Relaxed point defects in Si2S2O3 (C2/c)

Each is one defect in a periodic cell, named by the atoms that it adds and removes. Nearby atoms may have rearranged, and its site needn't be the most stable one. Unless it was free, the lattice is the bulk crystal's, which may come from another functional.

O in place of one Si atom (O25S16Si15, charge +2, atomic moments summing to 1.4 μB), loosely relaxed in r2SCAN:
56
Lattice="0 -9.978 0 9.0166 -4.989 0.0518 -1.2395 0 10.8519" pbc="T T T"
S 1.116 -1.059 0.033
S 3.5 -6.08 0.068
S 2.099 -7.316 1.052
O 1.545 -4.334 1.937
O 4.207 -9.457 2.109
Si 5.577 -3.405 2.109
Si 5.57 -8.701 2.175
Si 0.771 -0.658 2.257
Si 1.309 -5.888 2.417
O 3.985 -3.317 2.4
O 6.299 -11.999 2.453
O 8.289 -6.313 2.464
O 5.744 -7.142 2.602
O 0.925 -9.152 2.653
Si 2.433 -3.241 2.742
O -0.212 -6.208 2.791
O 6.849 -9.451 2.871
O 6.231 -4.611 2.931
O 1.8 -1.802 2.897
Si 6.842 -6.094 3.149
Si 7.255 -10.964 3.226
O 2.114 -5.821 3.937
O 3.316 -8.238 4.155
S 2.34 -4.415 4.7
S 7.082 -11.277 5.334
S 7.125 -6.293 5.267
S 0.566 -3.768 5.446
S 4.993 -11.275 5.523
S 2.891 -8.514 5.51
S 0.852 -8.643 5.556
S 5.149 -5.858 5.749
Si 5.098 -11.559 7.635
Si 0.708 -4.156 7.586
Si 0.7 -9.012 7.712
Si 5.21 -6.459 7.771
O 5.623 -13.061 7.899
O 1.102 -10.563 7.881
O 5.712 -7.991 7.876
O 1.202 -5.647 7.925
O -0.804 -3.878 8.04
O -0.824 -8.729 8.118
O 3.628 -11.307 8.251
O 6.164 -10.543 8.292
O 3.703 -6.306 8.326
O 1.706 -3.108 8.295
Si 6.692 -9.056 8.578
O 1.724 -8.094 8.562
O 6.254 -5.531 8.595
Si 6.69 -13.959 8.717
Si 2.096 -11.566 8.67
Si 2.197 -6.564 8.842
S 6.705 -8.732 10.692
S 6.61 -13.356 10.767
S 1.914 -11.115 10.781
S 4.68 -8.777 10.86
S 4.548 -3.728 10.854

O in place of one Si atom (O25S16Si15, charge -2), loosely relaxed in r2SCAN:
56
Lattice="0 -9.978 0 9.0166 -4.989 0.0518 -1.2395 0 10.8519" pbc="T T T"
S 5.743 -3.481 0.1
S 1.525 -6.639 0.517
Si 5.676 -9.116 2.141
Si 5.686 -3.506 2.244
Si 0.745 -0.791 2.151
O 0.675 -9.271 2.51
O 5.848 -7.516 2.484
O 8.323 -6.585 2.469
Si 1.596 -5.861 2.549
O 1.648 -4.206 2.451
O 7.153 -9.747 2.562
O 4.153 -3.224 2.644
O 4.491 -9.951 2.688
O 6.704 -12.376 2.812
O 6.176 -4.939 2.766
O 1.927 -1.68 2.872
Si 6.837 -6.388 3.045
O 0.121 -6.3 3.111
Si 2.609 -3.098 3.132
Si 7.557 -11.101 3.314
O 2.856 -6.237 3.411
O 3.025 -8.333 3.902
S 6.996 -6.511 5.191
S 2.678 -8.531 5.296
S 2.706 -3.275 5.296
S 7.197 -10.865 5.433
S 5.089 -11.145 5.518
S 0.62 -8.724 5.488
S 0.638 -3.683 5.514
S 5.006 -5.983 5.582
Si 5.09 -11.489 7.616
Si 0.606 -8.968 7.62
Si 5.082 -6.443 7.633
Si 0.587 -3.981 7.61
O 5.546 -7.98 7.818
O 5.583 -12.999 7.917
O 1.107 -10.476 7.863
O 1.032 -5.49 7.981
O -0.911 -8.757 8.112
O 8.081 -8.714 8.107
O 3.596 -11.273 8.184
O 3.583 -6.205 8.189
O 6.119 -10.469 8.33
O 1.609 -7.956 8.383
O 1.599 -2.989 8.384
O 6.124 -5.503 8.451
Si 6.571 -8.943 8.636
Si 6.603 -13.961 8.728
Si 2.08 -11.458 8.72
Si 2.088 -6.445 8.76
S 6.506 -8.507 10.673
S 6.607 -13.446 10.778
S 1.94 -10.998 10.769
S 4.486 -9.181 10.821
S 2.218 -6.039 10.816
S -0.161 -1.349 10.853

O in place of one Si atom (O25S16Si15, charge -4), loosely relaxed in r2SCAN:
56
Lattice="0 -9.978 0 9.0166 -4.989 0.0518 -1.2395 0 10.8519" pbc="T T T"
S 3.213 -11.079 0.149
S 5.777 -9.131 0.158
S 1.144 -1.592 0.16
S 1.374 -6.497 0.259
Si 5.755 -3.707 2.139
Si 0.888 -1.042 2.272
Si 5.745 -9.246 2.354
O 1.794 -4.509 2.393
Si 1.624 -6.168 2.524
O 6.719 -12.512 2.581
O 0.854 -9.516 2.564
O 6.347 -5.134 2.582
O 4.445 -9.975 2.72
O 2.983 -7.084 2.662
O 8.472 -6.818 2.654
O 4.246 -3.55 2.702
O 7.17 -9.942 2.757
O 5.99 -7.683 2.832
O 0.108 -6.582 2.863
O 2.045 -1.983 2.983
Si 6.991 -6.495 3.166
Si 2.694 -3.431 3.176
Si 7.595 -11.376 3.41
O 2.525 -6.37 3.977
S 7.125 -6.18 5.294
S 2.693 -3.711 5.326
S 7.367 -11.534 5.427
S 5.032 -6.041 5.444
S 1.061 -9.165 5.526
S 4.457 -10.508 5.573
S 0.692 -3.165 5.597
S 3.136 -8.893 5.815
Si 4.983 -6.293 7.53
Si 4.924 -11.181 7.552
Si 0.588 -8.966 7.572
Si 0.55 -3.763 7.612
O 5.497 -12.706 7.688
O 0.951 -5.309 7.822
O 8.032 -13.657 7.932
O 5.518 -7.752 7.945
O 3.458 -6.09 7.996
O 8.037 -8.492 8.109
O 0.982 -10.376 8.256
O 6.042 -10.255 8.29
O 1.441 -7.796 8.298
O 5.943 -5.219 8.257
O 3.549 -11.123 8.42
Si 6.514 -13.698 8.472
O 1.585 -2.902 8.514
Si 1.968 -6.309 8.597
Si 6.543 -8.773 8.674
Si 2.048 -11.377 8.942
S 6.536 -13.251 10.55
S 2.098 -5.93 10.644
S 6.554 -8.503 10.749
S 4.469 -3.726 10.829

O in place of one Si atom (O25S16Si15, charge -3, atomic moments summing to 0.7 μB), loosely relaxed in r2SCAN:
56
Lattice="0 -9.978 0 9.0166 -4.989 0.0518 -1.2395 0 10.8519" pbc="T T T"
S 3.205 -11.085 0.15
S 5.788 -9.143 0.165
S 1.148 -1.596 0.177
S 1.453 -6.585 0.318
Si 5.759 -3.662 2.142
Si 0.902 -1.006 2.274
Si 5.731 -9.205 2.359
O 1.829 -4.525 2.428
O 0.918 -9.469 2.526
Si 1.634 -6.167 2.548
O 6.715 -12.475 2.627
O 6.351 -5.095 2.566
O 4.432 -9.936 2.741
O 3.055 -7.009 2.724
O 8.482 -6.76 2.659
O 4.249 -3.506 2.702
O 7.159 -9.895 2.771
O 5.99 -7.639 2.799
O 0.102 -6.553 2.826
O 2.032 -1.966 3.003
Si 6.992 -6.453 3.15
Si 2.703 -3.402 3.183
Si 7.604 -11.326 3.394
O 2.442 -6.488 4.032
S 7.097 -6.172 5.27
S 2.7 -3.739 5.324
S 7.406 -11.439 5.423
S 4.406 -10.586 5.526
S 1.082 -9.215 5.517
S 5.017 -6.061 5.462
S 0.692 -3.22 5.583
S 3.146 -8.938 5.716
Si 4.879 -11.2 7.538
Si 0.581 -8.978 7.571
Si 4.994 -6.297 7.551
Si 0.546 -3.805 7.616
O 5.475 -12.718 7.652
O 0.951 -5.349 7.847
O 8.031 -13.621 7.915
O 5.523 -7.752 7.976
O 3.47 -6.092 8.025
O 8.032 -8.541 8.105
O 0.937 -10.402 8.241
O 6.003 -10.267 8.246
O 1.474 -7.838 8.304
O 5.959 -5.215 8.26
O 3.511 -11.124 8.407
Si 6.508 -13.684 8.451
O 1.572 -2.924 8.508
Si 1.981 -6.344 8.599
Si 6.536 -8.807 8.665
Si 2.014 -11.392 8.93
S 6.515 -13.219 10.531
S 2.124 -5.955 10.671
S 6.576 -8.594 10.76
S 4.457 -3.634 10.835

O in place of one S atom (O25S15Si16, charge -2), loosely relaxed in r2SCAN:
56
Lattice="0 -9.978 0 9.0166 -4.989 0.0518 -1.2395 0 10.8519" pbc="T T T"
S 5.69 -3.919 0.128
S 1.143 -1.377 0.108
S 1.325 -6.684 0.208
S 5.868 -9.203 0.317
Si 5.754 -3.702 2.246
Si 1.283 -1.158 2.234
Si 1.302 -6.323 2.323
Si 5.808 -8.818 2.426
O 1.731 -4.77 2.544
O 6.257 -12.203 2.609
O 1.798 -9.683 2.609
O 6.31 -7.291 2.652
O 4.287 -8.997 2.844
O -0.231 -6.533 2.765
O 4.269 -4.014 2.803
O 2.31 -2.256 2.826
O -0.202 -1.477 2.803
O 6.806 -4.749 2.878
O 2.388 -7.232 3.063
O 6.877 -9.765 3.193
Si 7.297 -6.215 3.325
Si 2.745 -3.738 3.257
Si 7.31 -11.31 3.496
Si 2.808 -8.764 3.565
O 2.74 -9.034 5.093
S 0.394 -8.019 5.372
S 7.211 -6.347 5.44
S 2.637 -3.969 5.364
S 7.344 -11.947 5.496
S 4.941 -10.788 5.459
S 5.12 -6.092 5.543
S 0.554 -3.669 5.479
Si 4.972 -11.193 7.438
Si 0.482 -8.629 7.354
O 0.966 -10.166 7.625
Si 0.487 -3.749 7.598
Si 5.033 -6.256 7.654
O 5.422 -12.724 7.868
O 8.033 -13.444 8.135
O 3.508 -10.944 8.142
O 7.986 -8.485 8.126
O 5.46 -7.738 8.105
O 3.517 -5.956 8.115
O 0.985 -5.201 8.074
O 1.533 -7.738 8.247
O 6.019 -10.278 8.334
O 6.06 -5.22 8.342
O 1.468 -2.655 8.253
Si 1.96 -11.106 8.484
Si 6.509 -13.658 8.594
Si 6.509 -8.807 8.708
Si 2.031 -6.277 8.665
S 1.87 -10.684 10.58
S 6.475 -13.314 10.708
S 6.622 -8.584 10.828
S 2.111 -6.122 10.785

O in place of one S atom (O25S15Si16, charge -1, atomic moments summing to 0.7 μB), loosely relaxed in r2SCAN:
56
Lattice="0 -9.978 0 9.0166 -4.989 0.0518 -1.2395 0 10.8519" pbc="T T T"
S 1.286 -6.607 0.116
S 1.145 -1.437 0.074
S 5.749 -3.957 0.162
S 5.801 -9.153 0.327
Si 1.284 -6.248 2.22
Si 1.252 -1.162 2.191
Si 5.761 -3.71 2.275
Si 5.746 -8.775 2.436
O 1.751 -9.66 2.514
O 1.722 -4.709 2.476
O 6.252 -12.203 2.648
O 6.255 -7.255 2.659
O -0.236 -6.478 2.701
O 4.262 -3.994 2.802
O 2.317 -2.203 2.824
O -0.224 -1.482 2.778
O 4.251 -8.988 2.961
O 2.349 -7.188 2.962
O 6.804 -4.732 2.958
O 6.825 -9.733 3.179
Si 2.733 -3.701 3.231
Si 7.286 -6.22 3.34
Si 7.322 -11.256 3.421
Si 2.708 -8.712 3.464
O 2.482 -8.939 5.016
S 0.358 -8.205 5.311
S 2.615 -3.948 5.336
S 7.382 -11.744 5.49
S 7.22 -6.432 5.453
S 0.544 -3.586 5.473
S 5.107 -10.902 5.561
S 5.145 -6.098 5.571
Si 0.506 -8.683 7.366
Si 5.037 -11.252 7.594
O 1.008 -10.203 7.633
Si 0.485 -3.752 7.594
Si 5.063 -6.279 7.676
O 5.479 -12.771 7.982
O 0.986 -5.226 7.995
O 8.071 -13.474 8.14
O 3.529 -10.969 8.126
O 5.455 -7.779 8.115
O 1.579 -7.737 8.141
O 3.546 -5.943 8.108
O 7.998 -8.496 8.176
O 1.496 -2.694 8.268
O 6.054 -10.296 8.442
O 6.114 -5.278 8.389
Si 1.984 -11.151 8.508
Si 2.046 -6.273 8.609
Si 6.573 -13.73 8.676
Si 6.524 -8.798 8.772
S 1.882 -10.729 10.595
S 2.095 -6.117 10.725
S 6.558 -13.398 10.785
S 6.573 -8.528 10.887

S in place of one Si atom (O24S17Si15, charge +2), loosely relaxed in r2SCAN:
56
Lattice="0 -9.978 0 9.0166 -4.989 0.0518 -1.2395 0 10.8519" pbc="T T T"
S 3.269 -11.159 0.043
S 1.159 -6.055 0.015
S 3.28 -5.791 0.044
S 5.81 -3.897 0.109
S 1.16 -1.553 0.053
S 2.422 -8.494 1.804
Si 5.452 -8.466 1.902
Si 1.023 -5.976 2.117
Si 1.05 -1.203 2.119
O 5.94 -6.965 2.243
Si 5.681 -3.548 2.212
O 3.849 -8.694 2.4
O 1.619 -9.624 2.49
O 6.109 -12.028 2.611
O 8.538 -11.075 2.702
O 1.922 -7.306 2.682
O 8.556 -6.345 2.695
O 1.726 -4.7 2.747
O 4.158 -3.779 2.68
O 6.371 -9.452 2.767
O 2.081 -2.116 2.932
O 6.65 -4.561 3.028
Si 7.011 -6.123 3.138
Si 7.02 -10.858 3.205
Si 2.705 -3.554 3.316
S 6.893 -6.775 5.182
S 7.025 -10.778 5.345
S 2.775 -3.607 5.441
S 4.968 -11.086 5.568
S 4.958 -6.177 5.599
S 0.681 -3.641 5.622
S 1.347 -8.577 5.703
S 3.332 -8.584 5.733
Si 5.134 -11.46 7.688
Si 5.188 -6.428 7.749
Si 0.696 -4.019 7.709
O 5.705 -12.954 7.818
Si 0.813 -8.921 7.786
O 5.732 -7.93 7.89
O 1.168 -10.472 8.042
O 1.201 -5.532 7.968
O -0.756 -8.651 8.06
O -0.799 -3.78 8.245
O 3.686 -11.27 8.339
O 6.188 -10.445 8.349
O 3.739 -6.204 8.406
O 6.281 -5.423 8.364
O 1.715 -3.027 8.472
Si 6.749 -13.879 8.644
Si 6.68 -8.952 8.701
O 1.737 -7.965 8.706
Si 2.165 -11.496 8.794
Si 2.21 -6.426 8.861
S 6.631 -13.374 10.73
S 4.35 -8.947 10.718
S 6.453 -8.546 10.776

S in place of one Si atom (O24S17Si15, charge -2), relaxed in r2SCAN:
56
Lattice="0 -9.978 0 9.0166 -4.989 0.0518 -1.2395 0 10.8519" pbc="T T T"
S 1.058 -6.369 0.065
S 1.218 -1.561 0.087
S 5.821 -8.405 0.202
S 3.209 -8.301 1.591
Si 5.667 -3.678 2.106
Si 1.269 -6.221 2.171
Si 5.721 -8.636 2.299
Si 0.931 -1.078 2.254
O 6.273 -12.207 2.489
O 1.064 -9.566 2.625
O 4.163 -9.142 2.641
O 2.56 -7.148 2.605
O 1.674 -4.716 2.587
O 4.144 -3.781 2.628
O 8.475 -6.716 2.653
O 6.631 -4.795 2.685
O -0.19 -6.519 2.806
O 6.783 -9.731 2.856
O 2.057 -2.12 2.881
O 5.991 -7.253 3.035
Si 2.641 -3.566 3.2
Si 7.285 -11.213 3.251
Si 7.148 -6.16 3.431
S 2.729 -3.781 5.311
S 7.228 -11.452 5.357
S 7.277 -5.869 5.457
S 5.25 -10.779 5.624
S 0.998 -8.385 5.615
S 4.461 -6.85 5.58
S 0.715 -3.113 5.557
S 3.095 -8.495 5.783
Si 0.623 -8.82 7.646
Si 4.949 -6.577 7.625
Si 0.65 -3.772 7.565
Si 5.159 -11.312 7.684
O 1.161 -5.309 7.694
O 5.567 -12.866 7.821
O 1.161 -10.303 7.989
O 8.066 -13.73 8.08
O 5.57 -7.982 8.125
O 5.971 -5.422 8.125
O -0.858 -3.651 8.128
O 3.669 -11.079 8.253
O 3.567 -6.243 8.412
O 1.678 -2.848 8.418
Si 6.538 -13.954 8.518
O 6.243 -10.444 8.522
O 1.405 -7.764 8.606
Si 1.996 -6.272 8.704
Si 2.148 -11.313 8.767
Si 6.693 -8.907 8.814
S 6.494 -13.681 10.632
S 1.752 -5.515 10.663
S 4.395 -3.812 10.822
S 2.04 -10.992 10.851
S 6.746 -8.475 10.87

S in place of one Si atom (O24S17Si15, charge +1, atomic moments summing to 0.6 μB), loosely relaxed in r2SCAN:
56
Lattice="0 -9.978 0 9.0166 -4.989 0.0518 -1.2395 0 10.8519" pbc="T T T"
S 1.186 -6.089 0.016
S 5.759 -3.931 0.143
S 2.523 -8.47 1.822
Si 5.547 -8.478 2.02
Si 1.076 -5.975 2.113
Si 1.106 -1.164 2.076
Si 5.699 -3.547 2.232
O 6.031 -6.981 2.368
O 1.681 -9.595 2.467
O 3.923 -8.696 2.466
O 6.142 -12.013 2.551
O 8.589 -11.097 2.675
O 2.002 -7.282 2.684
O 8.625 -6.302 2.669
O 1.759 -4.685 2.739
O 4.194 -3.777 2.743
O 2.141 -2.102 2.85
O 6.441 -9.476 2.896
O 6.707 -4.536 3.017
Si 7.086 -10.918 3.248
Si 7.108 -6.083 3.212
Si 2.724 -3.53 3.324
S 7.109 -6.58 5.263
S 7.168 -11.067 5.35
S 2.729 -3.524 5.433
S 5.069 -11.197 5.56
S 5.126 -5.976 5.63
S 0.629 -3.778 5.551
S 2.887 -8.496 5.658
S 0.893 -8.443 5.677
Si 5.138 -11.499 7.661
Si 0.699 -8.899 7.748
Si 5.178 -6.442 7.704
Si 0.649 -4.024 7.653
O 5.632 -13.007 7.941
O 1.135 -10.445 7.935
O 5.669 -7.972 7.862
O 1.163 -5.519 7.973
O 3.663 -11.245 8.248
O -0.83 -8.693 8.221
O -0.84 -3.78 8.209
O 3.701 -6.234 8.322
O 6.181 -10.487 8.37
O 1.663 -2.99 8.367
O 6.235 -5.497 8.492
Si 2.136 -11.461 8.679
Si 6.64 -8.973 8.668
O 1.668 -7.97 8.664
Si 6.674 -13.942 8.75
Si 2.186 -6.449 8.805
S 6.58 -13.427 10.818
S 2.036 -11.128 10.793
S 4.396 -8.946 10.82
S 6.482 -8.522 10.753
S 2.063 -5.823 10.857
S -0.069 -1.488 10.853

S in place of one Si atom (O24S17Si15, charge -1, atomic moments summing to 0.7 μB), loosely relaxed in r2SCAN:
56
Lattice="0 -9.978 0 9.0166 -4.989 0.0518 -1.2395 0 10.8519" pbc="T T T"
S 5.826 -8.886 0.135
S 1.078 -6.364 0.073
S 1.247 -1.43 0.094
S 2.926 -8.36 1.729
Si 5.676 -3.67 2.115
Si 5.731 -8.618 2.235
Si 1.153 -6.16 2.17
Si 1.109 -1.097 2.245
O 6.148 -12.139 2.47
O 4.12 -8.938 2.618
O 1.656 -4.717 2.643
O 1.464 -9.591 2.67
O 2.331 -7.222 2.698
O 6.105 -7.146 2.701
O -0.314 -6.47 2.747
O 8.617 -6.527 2.675
O 6.753 -4.668 2.727
O 4.176 -3.918 2.661
O 2.176 -2.168 2.86
O 6.676 -9.678 2.995
Si 7.177 -11.191 3.276
Si 2.697 -3.626 3.251
Si 7.2 -6.104 3.375
S 2.75 -3.799 5.348
S 7.178 -11.524 5.354
S 7.215 -6.036 5.406
S 4.417 -6.933 5.524
S 0.965 -8.379 5.624
S 0.738 -3.092 5.586
S 5.238 -10.729 5.657
S 3.056 -8.551 5.763
Si 4.931 -6.59 7.554
Si 0.682 -3.75 7.599
Si 5.182 -11.273 7.704
Si 0.595 -8.822 7.65
O 5.555 -12.832 7.84
O 1.161 -5.29 7.761
O 1.155 -10.299 8.004
O 5.596 -7.977 8.049
O 5.918 -5.402 8.041
O 8.038 -13.755 8.069
O -0.818 -3.585 8.183
O 3.696 -11.008 8.272
O 3.557 -6.304 8.372
O 1.725 -2.828 8.439
Si 6.504 -13.961 8.493
O 6.285 -10.413 8.538
O 1.363 -7.768 8.619
Si 1.999 -6.297 8.717
Si 2.18 -11.285 8.754
Si 6.712 -8.863 8.784
S 6.469 -13.748 10.618
S 1.828 -5.612 10.728
S 6.661 -8.363 10.85
S 4.38 -3.896 10.842
S 2.087 -10.996 10.861
